Relaxed structures: P-6m2 ZrTe(10-11) on F-43m BN(110)

2 cells of ZrTe(10-11) on 4 of BN(110), with [1-210] along [001]; the film is strained by +0.6% and −4.6% in the plane and +1.5% along its normal. The learned potential PET-MAD placed the film on the substrate, for up to three pairs of terminations. DFT then relaxed up to 6 Å on each side of the interface, with the rest of the substrate held and the rest of the film rigid, and the same atoms of each slab alone.

The strained slab of P-6m2 ZrTe(10-11) alone (10 Te and 10 Zr atoms), relaxed in r2SCAN+rVV10:
20
Lattice="0 3.6106 0 -10.2122 0 0 0 0 24" pbc="T T F"
Te -8.366 1.558 6.651
Te -3.26 3.363 6.652
Zr -5.518 1.558 6.924
Zr -0.411 3.363 6.923
Zr -2.235 1.558 8.975
Zr -7.341 3.364 8.974
Te -5.09 1.558 9.634
Te -10.196 3.363 9.634
Zr -9.439 1.558 11.701
Zr -4.333 3.363 11.701
Te -2.111 1.558 12.097
Te -7.217 3.363 12.097
Zr -6.489 1.559 14.306
Zr -1.383 3.365 14.306
Te -9.362 1.559 14.596
Te -4.255 3.365 14.596
Zr -3.295 1.561 16.58
Zr -8.401 3.366 16.58
Te -6.282 1.562 17.311
Te -1.175 3.367 17.311
